Relaxed crystal structures

Y2Fe3Co (P63/mmc), relaxed in PBEsol:
{"group": "P6_3/mmc", "cell": {"a": 5.035, "c": 8.299}, "sites": [["Y", "4f", "1/3", "2/3", 0.062], ["Co", "2a", 0, 0, 0], ["Fe", "6h", 0.8346, 0.6692, 0.25]]}

Y2FeCo3 (P63/mmc), relaxed in PBEsol:
{"group": "P6_3/mmc", "cell": {"a": 5.095, "c": 7.939}, "sites": [["Y", "4f", "1/3", "2/3", 0.0617], ["Fe", "2a", 0, 0, 0], ["Co", "6h", 0.8339, 0.6678, 0.25]]}

Mg2Co3Zn (P63/mmc), relaxed in r2SCAN:
{"group": "P6_3/mmc", "cell": {"a": 4.833, "c": 8.186}, "sites": [["Mg", "4f", "1/3", "2/3", 0.0677], ["Zn", "2a", 0, 0, 0], ["Co", "6h", 0.8304, 0.6608, 0.25]]}
